Relaxed structures: P63/mmc Cr2AlC(0001) on P6/mmm HfB2(0001)

9 cells of Cr2AlC(0001) on 7 of HfB2(0001), with [2-1-10] along [5-4-10]; the film is strained by −2.2% and −2.2% in the plane and +1.0% along its normal. The learned potential PET-MAD placed the film on the substrate, for up to three pairs of terminations. DFT then relaxed up to 6 Å on each side of the interface, with the rest of the substrate held and the rest of the film rigid, and the same atoms of each slab alone.

The interface (18 Al, 56 B, 18 C, 36 Cr and 28 Hf atoms), relaxed in r2SCAN+rVV10:
156
Lattice="-1.5664 8.1392 0 -6.2656 -5.4261 0 0 0 38.4" pbc="T T F"
Hf -4.701 -2.712 6.833
Hf -6.267 0.001 6.833
Hf -3.134 0.001 6.833
Hf -0.002 0.001 6.833
Hf -4.701 2.714 6.833
Hf -1.568 2.714 6.833
Hf -3.134 5.427 6.833
B -6.268 -3.619 8.548
B -6.268 -1.81 8.548
B -3.135 -1.81 8.548
B -4.702 -0.906 8.548
B -1.569 -0.906 8.548
B -4.702 0.903 8.548
B -1.569 0.903 8.548
B -6.268 1.807 8.548
B -3.135 1.807 8.548
B -6.268 3.616 8.548
B -3.135 3.616 8.548
B -4.702 4.52 8.548
B -1.569 4.52 8.548
B -1.569 6.329 8.548
Hf -4.701 -2.713 10.255
Hf -6.267 0 10.255
Hf -3.134 0 10.255
Hf -0.001 0 10.255
Hf -4.701 2.713 10.255
Hf -1.568 2.713 10.255
Hf -3.134 5.426 10.255
B -6.265 -3.617 11.989
B -6.265 -1.809 11.989
B -3.133 -1.809 11.989
B -4.699 -0.904 11.989
B -1.566 -0.904 11.989
B -4.699 0.904 11.989
B -1.566 0.904 11.989
B -6.265 1.809 11.989
B -3.133 1.809 11.989
B -6.265 3.617 11.989
B -3.133 3.617 11.989
B -4.699 4.522 11.989
B -1.566 4.522 11.989
B -1.566 6.33 11.989
Hf -4.699 -2.713 13.726
Hf -6.265 0 13.726
Hf -3.133 0 13.726
Hf 0 0 13.726
Hf -4.699 2.713 13.726
Hf -1.566 2.713 13.726
Hf -3.133 5.426 13.726
B -3.133 -1.808 15.447
B -6.265 1.807 15.446
B -6.271 -3.616 15.453
B -6.27 -1.811 15.454
B -4.699 -0.91 15.455
B -1.571 -0.904 15.457
B -4.7 0.911 15.454
B -1.569 0.91 15.452
B -3.128 1.811 15.451
B -6.27 3.614 15.455
B -3.127 3.616 15.453
B -4.695 4.524 15.457
B -1.565 4.515 15.451
B -1.56 6.33 15.458
Hf -4.703 -2.733 17.174
Hf -6.252 -0.017 17.175
Hf -3.149 0.01 17.174
Hf -0.018 -0.005 17.172
Hf -4.691 2.735 17.174
Hf -1.566 2.712 17.224
Hf -3.115 5.435 17.177
B -3.131 -1.808 18.746
B -6.263 1.812 18.736
B -6.302 -3.685 18.914
B -6.224 -1.873 18.93
B -1.638 0.902 18.921
B -3.171 1.871 18.918
B -6.246 3.561 18.944
B -3.104 3.684 18.925
B -1.495 4.522 18.923
B -4.71 4.58 18.948
B -4.64 -0.927 18.955
B -1.614 -0.942 18.955
B -4.762 0.919 18.956
B -1.521 6.379 18.954
Cr -1.566 2.717 20.423
Cr -5.224 -3.614 20.807
Cr -3.141 -1.793 20.788
Cr -5.759 -0.863 20.811
Cr -1.026 0.01 20.821
Cr -3.66 0.92 20.823
Cr -6.271 1.813 20.774
Cr -4.195 3.607 20.817
Cr -2.082 5.434 20.823
C -0.522 1.543 21.846
C -3.112 2.409 21.85
C -4.718 -2.084 21.866
C -2.593 -0.288 21.877
C -5.224 0.639 21.905
C -5.767 3.314 21.899
C -1.066 4.218 21.852
C -3.667 5.117 21.866
C -1.552 6.933 21.903
Cr -6.291 -2.389 22.951
Cr -4.181 -0.59 22.965
Cr -6.803 0.292 22.971
Cr -2.069 1.233 22.95
Cr -4.681 2.122 22.975
Cr -7.325 3.045 22.969
Cr -2.611 3.9 22.951
Cr -5.232 4.831 22.959
Cr -3.136 6.635 22.969
Al -5.232 -3.606 25.071
Al -3.137 -1.803 25.064
Al -5.748 -0.903 25.072
Al -1.054 0.008 25.07
Al -3.651 0.913 25.068
Al -6.27 1.813 25.066
Al -1.57 2.718 25.073
Al -4.174 3.627 25.072
Al -2.092 5.425 25.071
Cr -6.267 -2.401 27.162
Cr -4.179 -0.593 27.162
Cr -6.789 0.312 27.162
Cr -2.09 1.216 27.162
Cr -4.701 2.12 27.162
Cr -7.311 3.025 27.162
Cr -2.612 3.929 27.162
Cr -5.223 4.833 27.162
Cr -3.134 6.642 27.162
C -4.701 -2.1 28.264
C -2.613 -0.291 28.264
C -5.223 0.613 28.264
C -0.524 1.518 28.264
C -3.135 2.422 28.264
C -5.745 3.326 28.264
C -1.046 4.231 28.264
C -3.657 5.135 28.264
C -1.568 6.944 28.264
Cr -5.224 -3.608 29.344
Cr -3.135 -1.799 29.344
Cr -5.746 -0.895 29.344
Cr -1.047 0.009 29.344
Cr -3.657 0.914 29.344
Cr -6.268 1.818 29.344
Cr -1.569 2.722 29.344
Cr -4.179 3.627 29.344
Cr -2.091 5.436 29.344
Al -6.269 -2.399 31.527
Al -4.18 -0.591 31.527
Al -6.791 0.314 31.527
Al -2.092 1.218 31.527
Al -4.702 2.122 31.527
Al -7.313 3.027 31.527
Al -2.614 3.931 31.527
Al -5.224 4.835 31.527
Al -3.136 6.644 31.527

The strained slab of P63/mmc Cr2AlC(0001) alone (18 Al, 18 C and 36 Cr atoms), relaxed in r2SCAN+rVV10:
72
Lattice="-1.5664 8.1392 0 -6.2656 -5.4261 0 0 0 24" pbc="T T F"
Cr -5.219 -3.624 6.679
Cr -3.13 -1.815 6.679
Cr -5.741 -0.911 6.679
Cr -1.042 -0.007 6.679
Cr -3.653 0.898 6.679
Cr -6.263 1.802 6.679
Cr -1.564 2.706 6.679
Cr -4.175 3.611 6.679
Cr -2.086 5.419 6.679
C -4.695 -2.113 7.714
C -2.607 -0.304 7.714
C -5.218 0.6 7.714
C -0.518 1.505 7.714
C -3.129 2.409 7.714
C -5.74 3.314 7.714
C -1.04 4.218 7.714
C -3.651 5.122 7.714
C -1.563 6.931 7.714
Cr -6.26 -2.409 8.823
Cr -4.171 -0.6 8.823
Cr -6.782 0.304 8.823
Cr -2.083 1.209 8.823
Cr -4.694 2.113 8.823
Cr -7.304 3.017 8.823
Cr -2.605 3.922 8.823
Cr -5.216 4.826 8.823
Cr -3.127 6.635 8.823
Al -5.22 -3.626 10.92
Al -3.131 -1.818 10.92
Al -5.742 -0.913 10.92
Al -1.043 -0.009 10.92
Al -3.653 0.895 10.92
Al -6.264 1.8 10.92
Al -1.565 2.704 10.92
Al -4.176 3.608 10.92
Al -2.087 5.417 10.92
Cr -6.262 -2.415 13.009
Cr -4.174 -0.607 13.009
Cr -6.784 0.298 13.009
Cr -2.085 1.202 13.009
Cr -4.696 2.106 13.009
Cr -7.306 3.011 13.009
Cr -2.607 3.915 13.009
Cr -5.218 4.819 13.009
Cr -3.129 6.628 13.009
C -4.696 -2.114 14.111
C -2.608 -0.305 14.111
C -5.218 0.599 14.111
C -0.519 1.504 14.111
C -3.13 2.408 14.111
C -5.74 3.312 14.111
C -1.041 4.217 14.111
C -3.652 5.121 14.111
C -1.563 6.93 14.111
Cr -5.219 -3.622 15.191
Cr -3.13 -1.813 15.191
Cr -5.741 -0.909 15.191
Cr -1.042 -0.005 15.191
Cr -3.652 0.9 15.191
Cr -6.263 1.804 15.191
Cr -1.564 2.708 15.191
Cr -4.174 3.613 15.191
Cr -2.086 5.422 15.191
Al -6.264 -2.413 17.375
Al -4.175 -0.605 17.375
Al -6.786 0.3 17.375
Al -2.087 1.204 17.375
Al -4.697 2.109 17.375
Al -7.308 3.013 17.375
Al -2.609 3.917 17.375
Al -5.219 4.822 17.375
Al -3.131 6.63 17.375

The interface (18 Al, 56 B, 18 C, 36 Cr and 28 Hf atoms), relaxed in r2SCAN+rVV10:
156
Lattice="-1.5664 8.1392 0 -6.2656 -5.4261 0 0 0 38.4" pbc="T T F"
B -6.262 -3.62 6.595
B -6.264 -1.812 6.595
B -3.131 -1.812 6.595
B -4.695 -0.907 6.595
B -1.563 -0.907 6.595
B -4.698 0.901 6.595
B -1.565 0.901 6.595
B -6.262 1.806 6.595
B -3.129 1.806 6.595
B -6.264 3.614 6.595
B -3.131 3.614 6.595
B -4.695 4.519 6.595
B -1.563 4.519 6.595
B -1.565 6.327 6.595
Hf -4.7 -2.715 8.199
Hf -6.266 -0.002 8.199
Hf -3.133 -0.002 8.199
Hf -4.7 2.711 8.199
Hf -1.567 2.711 8.199
Hf -3.133 5.424 8.199
Hf -1.567 8.137 8.199
B -6.265 -3.62 9.947
B -6.265 -1.811 9.946
B -3.132 -1.81 9.946
B -4.699 -0.906 9.947
B -1.566 -0.906 9.947
B -4.699 0.902 9.946
B -1.566 0.902 9.946
B -6.265 1.806 9.947
B -3.133 1.806 9.947
B -6.265 3.616 9.946
B -3.132 3.616 9.946
B -4.699 4.52 9.947
B -1.566 4.52 9.947
B -1.566 6.329 9.946
Hf -4.699 -2.713 11.667
Hf -6.265 0 11.667
Hf -3.133 0 11.667
Hf 0 0 11.667
Hf -4.699 2.713 11.667
Hf -1.566 2.713 11.667
Hf -3.133 5.426 11.667
B -6.265 -3.617 13.405
B -6.265 -1.809 13.405
B -3.133 -1.809 13.405
B -4.699 -0.904 13.405
B -1.566 -0.904 13.405
B -4.699 0.904 13.405
B -1.566 0.904 13.405
B -6.265 1.809 13.405
B -3.133 1.809 13.405
B -6.265 3.617 13.405
B -3.133 3.617 13.405
B -4.699 4.522 13.405
B -1.566 4.522 13.405
B -1.566 6.33 13.405
Hf -4.7 -2.711 15.133
Hf -6.27 0.004 15.138
Hf -3.134 0.002 15.136
Hf -0.001 -0.001 15.14
Hf -4.701 2.714 15.135
Hf -1.569 2.715 15.134
Hf -3.133 5.427 15.136
B -6.275 -3.612 16.876
B -6.263 -1.8 16.886
B -3.134 -1.813 16.885
B -4.695 -0.9 16.872
B -1.573 -0.914 16.887
B -4.705 0.917 16.878
B -1.577 0.902 16.88
B -6.276 1.819 16.887
B -3.137 1.812 16.895
B -6.279 3.625 16.887
B -3.129 3.62 16.871
B -4.703 4.519 16.875
B -1.558 4.527 16.882
B -1.568 6.334 16.893
Hf -4.706 -2.708 18.598
Hf -6.204 0.027 18.595
Hf -3.15 -0.015 18.597
Hf -0.066 0.036 18.596
Hf -4.714 2.744 18.599
Hf -1.563 2.725 18.598
Hf -3.13 5.361 18.597
Cr -6.379 -2.961 20.966
Cr -4.302 -1.102 20.967
Cr -7.02 -0.239 21.04
Cr -2.13 0.711 21.015
Cr -4.808 1.513 21.018
Cr -2.765 3.428 21.018
Cr -5.304 4.272 20.966
Cr -3.227 6.226 21.044
Cr -7.333 2.419 21.09
C -3.245 -2.317 22.043
C -5.876 -1.429 22.041
C -5.313 -4.149 22.072
C -3.736 0.371 22.089
C -1.67 2.222 22.095
C -4.296 3.068 22.095
C -2.26 4.918 22.144
C -1.115 -0.481 22.151
C -6.35 1.231 22.156
Cr -4.809 -2.626 23.148
Cr -2.729 -0.823 23.199
Cr -5.316 0.038 23.195
Cr -0.602 1.016 23.201
Cr -3.235 1.885 23.186
Cr -5.838 2.798 23.21
Cr -1.152 3.699 23.195
Cr -3.804 4.612 23.191
Cr -1.676 6.413 23.238
Al -6.373 -2.926 25.295
Al -4.282 -1.137 25.296
Al -6.892 -0.229 25.302
Al -2.194 0.683 25.291
Al -4.805 1.575 25.293
Al -7.417 2.497 25.303
Al -2.73 3.396 25.288
Al -5.341 4.299 25.296
Al -3.252 6.103 25.301
Cr -4.808 -2.631 27.386
Cr -2.72 -0.823 27.386
Cr -5.33 0.082 27.386
Cr -0.631 0.986 27.386
Cr -3.242 1.89 27.386
Cr -5.852 2.795 27.386
Cr -1.153 3.699 27.386
Cr -3.764 4.604 27.386
Cr -1.675 6.412 27.386
C -5.331 -4.138 28.488
C -3.242 -2.33 28.488
C -5.853 -1.425 28.488
C -1.154 -0.521 28.488
C -3.764 0.383 28.488
C -6.375 1.288 28.488
C -1.676 2.192 28.488
C -4.286 3.097 28.488
C -2.198 4.905 28.488
Cr -6.375 -2.933 29.568
Cr -4.287 -1.125 29.568
Cr -6.897 -0.22 29.568
Cr -2.198 0.684 29.568
Cr -4.809 1.588 29.568
Cr -7.419 2.493 29.568
Cr -2.72 3.397 29.568
Cr -5.331 4.301 29.568
Cr -3.242 6.11 29.568
Al -4.81 -2.629 31.752
Al -2.721 -0.82 31.752
Al -5.332 0.084 31.752
Al -0.633 0.988 31.752
Al -3.243 1.893 31.752
Al -5.854 2.797 31.752
Al -1.155 3.701 31.752
Al -3.765 4.606 31.752
Al -1.677 6.414 31.752

The interface (18 Al, 56 B, 18 C, 36 Cr and 28 Hf atoms), relaxed in r2SCAN+rVV10:
156
Lattice="-1.5664 8.1392 0 -6.2656 -5.4261 0 0 0 38.4" pbc="T T F"
B -6.262 -3.62 6.643
B -6.264 -1.812 6.642
B -3.131 -1.812 6.642
B -4.695 -0.907 6.643
B -1.563 -0.907 6.643
B -4.698 0.901 6.642
B -1.565 0.901 6.642
B -6.262 1.806 6.643
B -3.129 1.806 6.643
B -6.264 3.614 6.642
B -3.131 3.614 6.642
B -4.695 4.519 6.643
B -1.563 4.519 6.643
B -1.565 6.327 6.642
Hf -4.7 -2.715 8.246
Hf -6.266 -0.002 8.246
Hf -3.133 -0.002 8.246
Hf -4.7 2.711 8.246
Hf -1.567 2.711 8.246
Hf -3.133 5.424 8.246
Hf -1.567 8.137 8.246
B -6.265 -3.62 9.994
B -6.265 -1.811 9.994
B -3.132 -1.81 9.994
B -4.699 -0.906 9.994
B -1.566 -0.906 9.994
B -4.699 0.902 9.994
B -1.566 0.902 9.994
B -6.265 1.806 9.994
B -3.133 1.806 9.994
B -6.265 3.616 9.994
B -3.132 3.616 9.994
B -4.699 4.52 9.994
B -1.566 4.52 9.994
B -1.566 6.329 9.994
Hf -4.699 -2.713 11.715
Hf -6.265 0 11.715
Hf -3.133 0 11.715
Hf 0 0 11.715
Hf -4.699 2.713 11.715
Hf -1.566 2.713 11.715
Hf -3.133 5.426 11.715
B -6.265 -3.617 13.453
B -6.265 -1.809 13.453
B -3.133 -1.809 13.453
B -4.699 -0.904 13.453
B -1.566 -0.904 13.453
B -4.699 0.904 13.453
B -1.566 0.904 13.453
B -6.265 1.809 13.453
B -3.133 1.809 13.453
B -6.265 3.617 13.453
B -3.133 3.617 13.453
B -4.699 4.522 13.453
B -1.566 4.522 13.453
B -1.566 6.33 13.453
Hf -4.699 -2.714 15.183
Hf -6.265 0.003 15.186
Hf -3.13 -0.001 15.185
Hf -7.831 2.713 15.192
Hf -4.7 2.712 15.187
Hf -1.566 2.712 15.186
Hf -3.13 5.427 15.187
B -6.268 -3.615 16.918
B -6.265 -1.804 16.919
B -3.128 -1.817 16.92
B -4.693 -0.905 16.908
B -1.562 -0.91 16.928
B -4.694 0.906 16.918
B -1.57 0.901 16.924
B -6.266 1.812 16.93
B -3.129 1.805 16.926
B -6.269 3.619 16.923
B -3.129 3.615 16.905
B -4.7 4.522 16.917
B -1.557 4.527 16.921
B -1.561 6.331 16.938
Hf -4.726 -2.704 18.601
Hf -3.136 -0.052 18.615
Hf -6.197 0.016 18.615
Hf -0.031 0.031 18.634
Hf -4.687 2.732 18.601
Hf -1.574 2.733 18.605
Hf -3.12 5.375 18.611
Al -6.494 -2.963 21.101
Al -4.565 -1.069 21.077
Al -5.048 1.547 21.143
Al -3.035 3.427 21.071
Al -5.507 4.222 21.095
Al -2.306 0.875 21.157
Al -1.082 5.201 21.155
Al -3.535 6.32 21.181
Al -7.591 2.464 21.348
Cr -5.029 -2.604 23.2
Cr -2.96 -0.761 23.228
Cr -5.588 0.112 23.213
Cr -1.393 3.712 23.229
Cr -3.984 4.645 23.234
Cr -0.861 1.023 23.281
Cr -3.478 1.935 23.255
Cr -6.075 2.828 23.28
Cr -1.918 6.441 23.289
C -5.554 -4.1 24.342
C -3.473 -2.285 24.307
C -6.087 -1.402 24.303
C -4.016 0.423 24.318
C -6.611 1.316 24.35
C -1.912 2.224 24.347
C -4.51 3.139 24.342
C -2.429 4.929 24.34
C -1.395 -0.483 24.353
Cr -6.598 -2.897 25.426
Cr -4.528 -1.091 25.405
Cr -7.128 -0.203 25.427
Cr -2.444 0.72 25.433
Cr -5.046 1.617 25.432
Cr -7.651 2.528 25.444
Cr -2.952 3.433 25.434
Cr -5.556 4.351 25.422
Cr -3.487 6.148 25.428
Al -5.042 -2.595 27.518
Al -2.954 -0.786 27.518
Al -5.565 0.118 27.518
Al -0.865 1.023 27.518
Al -3.476 1.927 27.518
Al -6.087 2.831 27.518
Al -1.387 3.736 27.518
Al -3.998 4.64 27.518
Al -1.91 6.449 27.518
Cr -6.606 -2.895 29.621
Cr -4.517 -1.086 29.621
Cr -7.128 -0.182 29.621
Cr -2.429 0.722 29.621
Cr -5.039 1.627 29.621
Cr -7.65 2.531 29.621
Cr -2.951 3.436 29.621
Cr -5.562 4.34 29.621
Cr -3.473 6.149 29.621
C -5.563 -4.101 30.743
C -3.474 -2.292 30.743
C -6.085 -1.388 30.743
C -1.386 -0.484 30.743
C -3.996 0.421 30.743
C -6.607 1.325 30.743
C -1.908 2.229 30.743
C -4.518 3.134 30.743
C -2.43 4.942 30.743
Cr -5.039 -2.594 31.796
Cr -2.951 -0.786 31.796
Cr -5.561 0.119 31.796
Cr -0.862 1.023 31.796
Cr -3.473 1.928 31.796
Cr -6.084 2.832 31.796
Cr -1.384 3.736 31.796
Cr -3.995 4.641 31.796
Cr -1.907 6.449 31.796

The strained slab of P63/mmc Cr2AlC(0001) alone (18 Al, 18 C and 36 Cr atoms), relaxed in r2SCAN+rVV10:
72
Lattice="-1.5664 8.1392 0 -6.2656 -5.4261 0 0 0 24" pbc="T T F"
Al -6.604 -2.915 6.72
Al -4.515 -1.106 6.72
Al -7.126 -0.202 6.72
Al -2.427 0.703 6.72
Al -5.037 1.607 6.72
Al -7.648 2.512 6.72
Al -2.949 3.416 6.72
Al -5.559 4.32 6.72
Al -3.471 6.129 6.72
Cr -5.033 -2.599 8.818
Cr -2.944 -0.79 8.818
Cr -5.555 0.114 8.818
Cr -0.856 1.018 8.818
Cr -3.467 1.923 8.818
Cr -6.077 2.827 8.818
Cr -1.378 3.732 8.818
Cr -3.989 4.636 8.818
Cr -1.9 6.445 8.818
C -5.556 -4.109 9.914
C -3.468 -2.301 9.914
C -6.078 -1.396 9.914
C -1.379 -0.492 9.914
C -3.99 0.412 9.914
C -6.6 1.317 9.914
C -1.901 2.221 9.914
C -4.512 3.125 9.914
C -2.423 4.934 9.914
Cr -6.602 -2.908 11.007
Cr -4.513 -1.099 11.007
Cr -7.124 -0.195 11.007
Cr -2.425 0.709 11.007
Cr -5.035 1.614 11.007
Cr -7.646 2.518 11.007
Cr -2.947 3.422 11.007
Cr -5.558 4.327 11.007
Cr -3.469 6.136 11.007
Al -5.035 -2.603 13.098
Al -2.947 -0.795 13.098
Al -5.557 0.11 13.098
Al -0.858 1.014 13.098
Al -3.469 1.918 13.098
Al -6.079 2.823 13.098
Al -1.38 3.727 13.098
Al -3.991 4.631 13.098
Al -1.903 6.44 13.098
Cr -6.599 -2.904 15.2
Cr -4.51 -1.095 15.2
Cr -7.121 -0.191 15.2
Cr -2.422 0.714 15.2
Cr -5.032 1.618 15.2
Cr -7.643 2.522 15.2
Cr -2.944 3.427 15.2
Cr -5.554 4.331 15.2
Cr -3.466 6.14 15.2
C -5.555 -4.11 16.323
C -3.467 -2.301 16.323
C -6.078 -1.397 16.323
C -1.378 -0.492 16.323
C -3.989 0.412 16.323
C -6.6 1.316 16.323
C -1.901 2.221 16.323
C -4.511 3.125 16.323
C -2.423 4.934 16.323
Cr -5.032 -2.603 17.376
Cr -2.944 -0.794 17.376
Cr -5.554 0.11 17.376
Cr -0.855 1.014 17.376
Cr -3.466 1.919 17.376
Cr -6.076 2.823 17.376
Cr -1.377 3.728 17.376
Cr -3.988 4.632 17.376
Cr -1.899 6.44 17.376
